Relaxed surfaces of Ni13Pt11 (I4/mmm)

Miller indices refer to the conventional cell with roughly a = 5.4 Å, c = 21.5 Å. A slab's termination, or an adsorbate's site, needn't be the most stable one. Unless it was free, the lattice is the bulk crystal's, which may come from another functional.

A (103) slab (39 Ni and 33 Pt atoms, net moment 49.3 μB), relaxed in r2SCAN with the first 24 atoms held:
72
Lattice="5.3851 0 0 -2.6925 13.4479 0 0 0 25.0315" pbc="T T F"
Ni 1.366 1.541 11.432
Ni 4.019 1.541 11.432
Pt 0 3.744 11.428
Ni 2.693 3.744 11.428
Ni 1.366 5.947 11.424
Ni 4.019 5.947 11.424
Pt 0 8.244 11.441
Pt 2.693 8.216 11.42
Ni -1.346 10.468 11.428
Ni 1.346 10.468 11.428
Pt 0 12.721 11.436
Pt 2.693 12.693 11.415
Ni 1.366 4.353 13.545
Ni 4.019 4.353 13.545
Pt 2.693 6.565 13.547
Pt 0 2.127 13.581
Pt 2.693 2.127 13.581
Pt 0 6.598 13.572
Ni -1.346 8.851 13.581
Ni 1.346 8.851 13.581
Pt 0 11.137 13.614
Pt 2.693 11.104 13.589
Ni -1.327 13.348 13.616
Ni 1.327 13.348 13.616
Ni 1.335 0.26 7.146
Ni 4.05 0.259 7.146
Pt -0.001 2.535 7.135
Pt 2.692 2.567 7.136
Ni -1.395 9.176 7.143
Ni 1.395 9.176 7.143
Pt -0.001 11.511 7.125
Pt 2.692 11.478 7.115
Ni 1.344 4.758 7.165
Ni 4.041 4.758 7.165
Pt -0.001 7.022 7.151
Ni 2.692 6.982 7.213
Pt 0 0.881 9.289
Pt 2.692 0.921 9.319
Ni 1.382 3.131 9.3
Ni 4.003 3.131 9.3
Pt 0 5.364 9.306
Pt 2.692 5.355 9.298
Ni -1.359 7.582 9.255
Ni 1.359 7.582 9.255
Pt 0 9.847 9.29
Pt 2.692 9.796 9.25
Ni -1.342 12.087 9.252
Ni 1.342 12.087 9.253
Pt 0 0.514 15.718
Ni 2.693 0.523 15.717
Ni 1.372 2.718 15.746
Ni 4.014 2.717 15.746
Pt 0 5.005 15.73
Pt 2.693 4.965 15.694
Ni -1.354 7.231 15.747
Ni 1.355 7.231 15.747
Pt 0 9.503 15.738
Pt 2.693 9.451 15.699
Ni -1.341 11.752 15.737
Ni 1.341 11.752 15.737
Ni 1.373 1.142 17.81
Ni 4.013 1.142 17.81
Pt 0 12.378 17.82
Pt 0.001 3.336 17.868
Pt 2.693 3.328 17.868
Ni 1.333 5.622 17.867
Ni 4.053 5.622 17.868
Pt 0.001 7.849 17.897
Pt 2.693 7.805 17.882
Ni -1.327 10.12 17.862
Ni 1.328 10.12 17.862
Pt 2.693 12.305 17.857

A (105) slab (52 Ni and 44 Pt atoms, net moment 65.6 μB), relaxed in r2SCAN with the first 34 atoms held:
96
Lattice="5.3851 0 0 -2.6925 17.2291 0 0 0 27.1157" pbc="T T F"
Ni 1.366 4.545 11.629
Ni 4.019 4.545 11.629
Pt 2.693 13.145 11.58
Pt 0 13.167 11.607
Pt 0 6.71 12.151
Pt 2.693 6.71 12.151
Ni -1.346 15.324 12.151
Ni 1.346 15.324 12.151
Pt 0 0.252 12.694
Pt 2.693 0.274 12.722
Ni -1.366 8.874 12.673
Ni 1.366 8.874 12.673
Pt 2.693 11.015 13.227
Ni 1.366 2.471 13.285
Ni 4.019 2.471 13.285
Pt 0 11.041 13.26
Pt 0 4.606 13.831
Ni 2.693 4.606 13.831
Ni -1.346 13.22 13.831
Ni 1.346 13.22 13.831
Ni 1.366 6.74 14.377
Ni 4.019 6.74 14.377
Pt 0 15.425 14.435
Pt 2.693 15.399 14.402
Pt 2.693 8.937 14.94
Ni 1.366 0.337 14.989
Ni 4.019 0.337 14.989
Pt 0 8.959 14.968
Pt 0 2.502 15.511
Pt 2.693 2.502 15.511
Ni -1.346 11.116 15.511
Ni 1.346 11.116 15.511
Ni 1.366 4.666 16.033
Ni 4.019 4.666 16.033
Pt 0 13.154 7.237
Ni 1.296 4.467 7.253
Ni 4.089 4.467 7.253
Ni 2.693 13.132 7.331
Pt 0 6.647 7.711
Pt 2.693 6.612 7.704
Ni -1.385 15.187 7.688
Ni 1.385 15.187 7.688
Pt 0 0.155 8.237
Pt 2.693 0.176 8.251
Ni 1.39 8.706 8.307
Ni 3.995 8.706 8.307
Ni 1.343 2.288 8.71
Ni 4.042 2.288 8.71
Pt 2.693 10.845 8.766
Pt 0 10.88 8.754
Ni -1.356 13.026 9.344
Ni 1.356 13.026 9.344
Pt 0 4.419 9.356
Pt 2.693 4.421 9.376
Ni 1.37 6.662 9.916
Ni 4.016 6.662 9.916
Pt 2.693 15.212 9.877
Pt 0 15.263 9.94
Ni 1.347 0.218 10.45
Ni 4.038 0.218 10.45
Pt 0 8.816 10.481
Ni 2.693 8.791 10.487
Pt 0 2.376 11.043
Ni -1.361 10.949 10.996
Ni 1.361 10.949 10.996
Pt 2.693 2.399 11.08
Pt 2.693 13.268 16.037
Pt 0 13.292 16.071
Pt 0 6.823 16.616
Pt 2.693 6.797 16.576
Ni -1.341 15.479 16.647
Ni 1.341 15.479 16.647
Pt 0 0.409 17.165
Ni 2.693 0.419 17.163
Ni -1.351 9.024 17.197
Ni 1.351 9.024 17.197
Ni 1.365 2.582 17.736
Ni 4.02 2.582 17.736
Pt 0 11.276 17.789
Pt 2.693 11.254 17.758
Pt 2.693 4.768 18.347
Pt 0 4.786 18.38
Ni -1.343 13.414 18.383
Ni 1.343 13.414 18.383
Pt 2.693 15.526 18.836
Pt 0 15.59 18.812
Ni 1.334 6.932 18.853
Ni 4.051 6.932 18.853
Ni 1.362 0.493 19.343
Ni 4.023 0.493 19.343
Pt 0 9.033 19.421
Pt 2.693 9.016 19.404
Pt 2.693 2.546 19.884
Pt 0 2.552 19.888
Ni -1.317 11.172 19.882
Ni 1.317 11.172 19.882

A (101) slab (26 Ni and 22 Pt atoms, net moment 32.9 μB), relaxed in r2SCAN with the first 16 atoms held:
48
Lattice="5.3851 0 0 -2.6925 11.0837 0 0 0 23.8105" pbc="T T F"
Pt 0 2.809 10.589
Pt 2.693 2.843 10.598
Ni -1.366 8.392 10.619
Ni 1.366 8.392 10.619
Ni 1.327 0.72 11.474
Ni 4.058 0.72 11.474
Pt 0 6.313 11.467
Pt 2.693 6.353 11.477
Ni 1.346 4.234 12.334
Ni 4.039 4.234 12.334
Pt 0 9.776 12.334
Ni 2.693 9.776 12.334
Pt 0 2.114 13.191
Pt 2.693 2.155 13.201
Ni -1.366 7.747 13.194
Ni 1.366 7.747 13.194
Pt 2.693 0.037 7.2
Ni 0 0.02 7.295
Ni -1.334 5.506 7.347
Ni 1.334 5.506 7.347
Pt 0 3.443 7.969
Pt 2.693 3.463 7.963
Ni -1.385 9.107 7.962
Ni 1.385 9.107 7.962
Pt 0 7.111 8.771
Pt 2.693 7.103 8.786
Ni 1.331 1.409 8.857
Ni 4.054 1.409 8.857
Ni 1.353 4.929 9.669
Ni 4.032 4.929 9.669
Pt 0 10.445 9.773
Pt 2.693 10.419 9.756
Pt 0 5.619 14.03
Pt 2.693 5.677 14.05
Ni 1.314 0.045 14.095
Ni 4.071 0.045 14.095
Ni 1.337 3.553 14.94
Ni 4.049 3.553 14.94
Pt 0 8.991 14.984
Pt 2.693 9.016 14.983
Pt 0 1.481 15.831
Pt 2.693 1.521 15.819
Ni -1.362 7.02 15.836
Ni 1.362 7.02 15.836
Ni -1.325 10.557 16.464
Ni 1.325 10.557 16.464
Pt 0 4.961 16.609
Pt 2.693 4.964 16.613

A (110) slab (39 Ni and 33 Pt atoms, net moment 49.7 μB), relaxed in r2SCAN with the first 24 atoms held:
72
Lattice="7.6156 0 0 -3.8078 10.7517 0 0 0 23.767" pbc="T T F"
Pt 1.904 0 10.945
Pt 5.712 0 10.945
Ni 3.808 1.759 10.918
Pt 1.904 3.57 10.945
Pt 5.712 3.57 10.945
Ni 0 5.376 10.945
Ni 3.808 5.376 10.945
Pt -1.904 7.182 10.945
Pt 1.904 7.182 10.945
Ni 0 8.993 10.918
Ni 0 1.759 10.973
Ni 3.808 8.993 10.973
Ni 0 0 12.849
Pt 3.808 0 12.849
Ni 1.876 1.759 12.849
Ni 5.739 1.759 12.849
Pt 0 3.528 12.849
Pt 3.808 3.605 12.849
Ni -1.904 5.376 12.849
Ni 1.904 5.376 12.849
Pt 0 7.147 12.849
Pt 3.808 7.224 12.849
Ni -1.931 8.993 12.849
Ni 1.931 8.993 12.849
Pt 1.985 0 7.217
Pt 5.63 0 7.217
Ni 0 1.756 7.189
Ni 3.808 1.768 7.219
Pt 1.893 3.56 7.154
Pt 5.723 3.56 7.154
Ni 0 5.375 7.173
Ni 3.808 5.377 7.173
Pt -1.915 7.192 7.154
Pt 1.915 7.192 7.154
Ni 0 8.983 7.219
Ni 3.808 8.996 7.189
Pt 0 0 9.048
Ni 1.915 1.773 9.039
Ni 5.7 1.773 9.039
Pt 3.808 3.517 9.03
Pt 0 3.638 9.04
Ni -1.904 5.376 9.01
Ni 1.904 5.376 9.01
Pt 3.808 7.114 9.04
Pt 0 7.235 9.03
Ni -1.893 8.979 9.039
Ni 1.893 8.979 9.039
Ni 3.808 0 9.058
Ni 0 1.764 14.741
Ni 3.808 8.988 14.741
Pt 1.898 0 14.752
Pt 5.718 0 14.752
Ni 3.808 1.785 14.763
Pt 1.9 3.573 14.768
Pt 5.715 3.573 14.768
Ni 0 5.375 14.773
Ni 3.808 5.377 14.773
Pt -1.908 7.179 14.768
Pt 1.908 7.179 14.768
Ni 0 8.967 14.763
Ni 3.808 0 16.491
Pt 0 0 16.626
Ni 1.943 1.748 16.579
Ni 5.672 1.748 16.579
Ni -1.904 5.376 16.598
Ni 1.904 5.376 16.598
Ni -1.865 9.004 16.579
Ni 1.865 9.004 16.579
Pt 3.808 3.523 16.652
Pt 0 3.613 16.652
Pt 3.808 7.139 16.652
Pt 0 7.228 16.652

A (103) slab (26 Ni and 22 Pt atoms, net moment 28.5 μB), relaxed in RPBE with the first 24 atoms held:
48
Lattice="5.4444 0 0 -2.7222 13.6682 0 0 0 20.815" pbc="T T F"
Ni 1.363 0.306 5.9
Ni 4.082 0.306 5.9
Pt 0 2.627 5.879
Pt 2.722 2.635 5.875
Ni 1.366 4.879 5.912
Ni 4.079 4.879 5.912
Pt 0 7.17 5.874
Ni -1.386 9.38 5.9
Ni 1.386 9.38 5.9
Pt 0 11.72 5.86
Pt 2.722 11.72 5.859
Ni 2.722 7.156 5.962
Ni -1.382 7.8 8.017
Ni 1.382 7.8 8.017
Pt 0 10.078 8.043
Pt 2.722 10.08 8.044
Pt 0 0.993 8.063
Pt 2.722 0.991 8.062
Ni 1.382 3.272 8.089
Ni 4.063 3.272 8.089
Pt 0 5.536 8.053
Pt 2.722 5.536 8.053
Ni -1.361 12.37 8.053
Ni 1.361 12.37 8.053
Ni 1.379 1.699 10.218
Ni 4.066 1.699 10.218
Pt 0 3.941 10.21
Ni 2.722 3.942 10.186
Ni 1.383 6.181 10.218
Ni 4.061 6.181 10.218
Pt 0 8.479 10.201
Pt 2.722 8.481 10.199
Ni -1.36 10.769 10.225
Ni 1.36 10.769 10.225
Pt 0 13.057 10.216
Pt 2.722 13.056 10.216
Ni 1.399 4.611 12.313
Ni 4.045 4.611 12.313
Ni 1.361 0.078 12.372
Ni 4.083 0.078 12.372
Pt 0 2.318 12.395
Pt 2.722 2.352 12.355
Pt 0 6.85 12.392
Pt 2.722 6.856 12.4
Ni -1.363 9.17 12.369
Ni 1.363 9.17 12.369
Pt 0 11.425 12.415
Pt 2.722 11.42 12.415

A (103) slab with H added as an adsorbate (1 H, 26 Ni and 22 Pt atoms, net moment 28.5 μB), relaxed in RPBE with the first 24 atoms held:
49
Lattice="5.4444 0 0 -2.7222 13.6682 0 0 0 20.815" pbc="T T F"
Ni 1.362 0.043 5.914
Ni 4.083 0.043 5.914
Pt 0 2.282 5.9
Pt 2.722 2.315 5.934
Pt 0 6.814 5.906
Pt 2.722 6.819 5.9
Ni -1.363 9.136 5.925
Ni 1.363 9.136 5.925
Pt 0 11.387 5.886
Pt 2.722 11.382 5.885
Ni 1.397 4.578 5.973
Ni 4.048 4.578 5.973
Ni 1.382 1.67 8.076
Ni 4.063 1.67 8.076
Pt 0 3.909 8.079
Ni 2.722 3.909 8.079
Ni 1.382 6.149 8.082
Ni 4.063 6.149 8.082
Pt 0 8.451 8.089
Pt 2.722 8.452 8.089
Ni -1.361 10.743 8.079
Ni 1.361 10.743 8.079
Pt 0 13.035 8.069
Pt 2.722 13.035 8.069
Pt 0 0.975 10.223
Pt 2.722 0.973 10.231
Ni 1.385 3.25 10.21
Ni 4.06 3.25 10.21
Pt 0 5.51 10.226
Pt 2.722 5.513 10.229
Pt 2.722 10.065 10.241
Ni -1.358 12.35 10.246
Ni 1.358 12.35 10.246
Ni -1.378 7.778 10.264
Ni 1.378 7.778 10.264
Pt 0 10.049 10.262
Ni 2.722 7.132 12.345
Ni 1.366 0.295 12.393
Ni 4.078 0.295 12.393
Pt 0 2.606 12.416
Pt 2.722 2.618 12.423
Ni 1.363 4.861 12.372
Ni 4.081 4.861 12.372
Pt 0 7.135 12.402
Ni -1.388 9.368 12.417
Ni 1.388 9.368 12.417
Pt 0 11.7 12.436
Pt 2.722 11.73 12.428
H 2.722 8.621 13.21

A (103) slab with H added as an adsorbate (1 H, 26 Ni and 22 Pt atoms, net moment 28.7 μB), relaxed in RPBE with the first 24 atoms held:
49
Lattice="5.4444 0 0 -2.7222 13.6682 0 0 0 20.815" pbc="T T F"
Ni 1.362 0.043 5.914
Ni 4.083 0.043 5.914
Pt 0 2.282 5.9
Pt 2.722 2.315 5.934
Pt 0 6.814 5.906
Pt 2.722 6.819 5.9
Ni -1.363 9.136 5.925
Ni 1.363 9.136 5.925
Pt 0 11.387 5.886
Pt 2.722 11.382 5.885
Ni 1.397 4.578 5.973
Ni 4.048 4.578 5.973
Ni 1.382 1.67 8.076
Ni 4.063 1.67 8.076
Pt 0 3.909 8.079
Ni 2.722 3.909 8.079
Ni 1.382 6.149 8.082
Ni 4.063 6.149 8.082
Pt 0 8.451 8.089
Pt 2.722 8.452 8.089
Ni -1.361 10.743 8.079
Ni 1.361 10.743 8.079
Pt 0 13.035 8.069
Pt 2.722 13.035 8.069
Pt -0.002 0.978 10.22
Pt 2.72 0.973 10.231
Ni 1.383 3.253 10.209
Ni 4.058 3.253 10.21
Pt -0.002 5.519 10.239
Pt 2.72 5.513 10.221
Pt -0.003 10.069 10.241
Ni -1.368 12.353 10.245
Ni 1.364 12.353 10.245
Ni -1.377 7.781 10.268
Ni 1.373 7.781 10.268
Pt 2.72 10.05 10.262
Ni 2.719 7.128 12.316
Ni 1.351 0.297 12.393
Ni 4.088 0.297 12.392
Pt -0.003 2.605 12.415
Pt 2.719 2.616 12.423
Ni 1.368 4.855 12.367
Ni 4.071 4.854 12.367
Pt -0.004 7.122 12.443
Ni -1.38 9.383 12.414
Ni 1.373 9.384 12.414
Pt -0.003 11.737 12.425
Pt 2.719 11.703 12.436
H -0.002 8.62 13.346

A (103) slab with H added as an adsorbate (1 H, 26 Ni and 22 Pt atoms, net moment 28.7 μB), relaxed in RPBE with the first 24 atoms held:
49
Lattice="5.4444 0 0 -2.7222 13.6682 0 0 0 20.815" pbc="T T F"
Ni 1.362 0.043 5.914
Ni 4.083 0.043 5.914
Pt 0 2.282 5.9
Pt 2.722 2.315 5.934
Pt 0 6.814 5.906
Pt 2.722 6.819 5.9
Ni -1.363 9.136 5.925
Ni 1.363 9.136 5.925
Pt 0 11.387 5.886
Pt 2.722 11.382 5.885
Ni 1.397 4.578 5.973
Ni 4.048 4.578 5.973
Ni 1.382 1.67 8.076
Ni 4.063 1.67 8.076
Pt 0 3.909 8.079
Ni 2.722 3.909 8.079
Ni 1.382 6.149 8.082
Ni 4.063 6.149 8.082
Pt 0 8.451 8.089
Pt 2.722 8.452 8.089
Ni -1.361 10.743 8.079
Ni 1.361 10.743 8.079
Pt 0 13.035 8.069
Pt 2.722 13.035 8.069
Pt -0.004 0.97 10.223
Pt 2.719 0.966 10.231
Ni 1.383 3.244 10.212
Ni 4.059 3.246 10.211
Pt 0.004 5.511 10.232
Pt 2.723 5.507 10.222
Pt -0.008 10.054 10.247
Pt 2.717 10.052 10.248
Ni -1.367 12.346 10.247
Ni 1.359 12.345 10.249
Ni -1.377 7.772 10.265
Ni 1.374 7.77 10.272
Ni 1.355 0.279 12.391
Ni 4.077 0.279 12.393
Pt -0.004 2.59 12.418
Pt 2.716 2.6 12.426
Ni 4.071 4.827 12.365
Ni 1.364 4.853 12.365
Ni 2.693 7.128 12.353
Ni -1.405 9.37 12.419
Ni 1.365 9.369 12.381
Pt -0.01 11.696 12.436
Pt 2.714 11.695 12.437
Pt -0.003 7.125 12.456
H -1.403 7.844 13.292

A (103) slab with OH added as an adsorbate (1 H, 26 Ni, 1 O and 22 Pt atoms, net moment 29.1 μB), relaxed in RPBE with the first 24 atoms held:
50
Lattice="5.4444 0 0 -2.7222 13.6682 0 0 0 20.815" pbc="T T F"
Ni 1.362 0.043 5.914
Ni 4.083 0.043 5.914
Pt 0 2.282 5.9
Pt 2.722 2.315 5.934
Pt 0 6.814 5.906
Pt 2.722 6.819 5.9
Ni -1.363 9.136 5.925
Ni 1.363 9.136 5.925
Pt 0 11.387 5.886
Pt 2.722 11.382 5.885
Ni 1.397 4.578 5.973
Ni 4.048 4.578 5.973
Ni 1.382 1.67 8.076
Ni 4.063 1.67 8.076
Pt 0 3.909 8.079
Ni 2.722 3.909 8.079
Ni 1.382 6.149 8.082
Ni 4.063 6.149 8.082
Pt 0 8.451 8.089
Pt 2.722 8.452 8.089
Ni -1.361 10.743 8.079
Ni 1.361 10.743 8.079
Pt 0 13.035 8.069
Pt 2.722 13.035 8.069
Pt 0 0.976 10.223
Pt 2.722 0.976 10.224
Ni 1.386 3.252 10.206
Ni 4.058 3.252 10.206
Pt 0 5.512 10.217
Pt 2.722 5.528 10.248
Ni -1.357 12.347 10.234
Ni 1.357 12.347 10.234
Ni -1.383 7.784 10.271
Ni 1.383 7.784 10.271
Pt 0 10.038 10.295
Pt 2.722 10.057 10.264
Ni 1.373 0.314 12.395
Ni 4.072 0.314 12.395
Pt 0 2.603 12.42
Pt 2.722 2.608 12.422
Ni 1.361 4.831 12.369
Ni 4.084 4.831 12.369
Ni 2.722 7.029 12.382
Pt 0 7.092 12.387
Pt 0 11.749 12.435
Pt 2.722 11.779 12.404
Ni -1.293 9.41 12.463
Ni 1.293 9.41 12.463
O 2.722 8.613 13.622
H 2.722 8.577 14.592
